Crystal record: PbHf3O7 (P21/m)

PbHf3O7 was built from PbZr3O7 (P21/m; itself a constructed crystal) by replacing Zr by Hf.

Method
Structure relaxed by r2SCAN in the program VASP. Also run on that structure: the hybrid HSE06 (VASP). Relaxed separately: PBEsol (VASP).

Computing times, on virtual CPUs of a shared Intel Xeon server
Method | k-points | One run
r2SCAN (VASP) | 3×5×2 | 5.5 min on 2 CPUs
PBEsol (VASP) | 3×5×2 | 3.4 min on 2 CPUs
LAK (VASP) | 3×5×2 | 14 min on 1 CPU
MGGAC (VASP) | 3×5×2 | 15 min on 1 CPU
r2SCAN50 (VASP) | 2×3×1 | 9.2 min on 6 CPUs
HSE06 (VASP) | 2×3×1 | 7.6 min on 6 CPUs
One run is the wall time to compute the 22-atom cell from scratch, at fixed geometry with those k-points, plus any analysis of its bands, orbitals and charges, which differs between methods.

Spin-orbit coupling is left out of the properties listed below, though the crystal holds Pb.

Structure
data_PbHf3O7
_symmetry_space_group_name_H-M 'P21/m'
_symmetry_Int_Tables_number 11
_cell_length_a 6.98
_cell_length_b 3.975
_cell_length_c 11.494
_cell_angle_alpha 90
_cell_angle_beta 97.72
_cell_angle_gamma 90
loop_
_atom_site_label
_atom_site_fract_x
_atom_site_fract_y
_atom_site_fract_z
O1 0.9517 0.25 0.1368
O2 0.1584 0.75 0.5578
O3 0.2507 0.75 0.11
O4 0.5546 0.25 0.2137
O5 0.4711 0.25 0.5693
O6 0.6391 0.75 0.0172
O7 0.2519 0.25 0.3284
Hf1 0.6868 0.25 0.0672
Hf2 0.5485 0.25 0.3946
Hf3 0.2395 0.25 0.1564
Pb1 0.0124 0.75 0.3679

Properties
Property | Method and value
Band gap (eV) | r2SCAN gives 3.55, HSE06 gives 4.29, PBEsol gives 3.02
Formation energy (eV/atom) | r2SCAN gives −3.405, PBEsol gives −3.175
Volume per atom (Å³) | r2SCAN gives 14.36, PBEsol gives 14.27
Harmonic-mean electron mass (m_e) | r2SCAN gives 0.885, PBEsol gives 0.823

In r2SCAN the gap is indirect; the valence edge is mainly O p; the conduction edge is mainly Pb p. r2SCAN50 typically makes a semiconductor's gap 2.2 eV too wide. The hybrid r2SCAN50 in the program VASP disagrees on the band gap, giving 6.99 eV.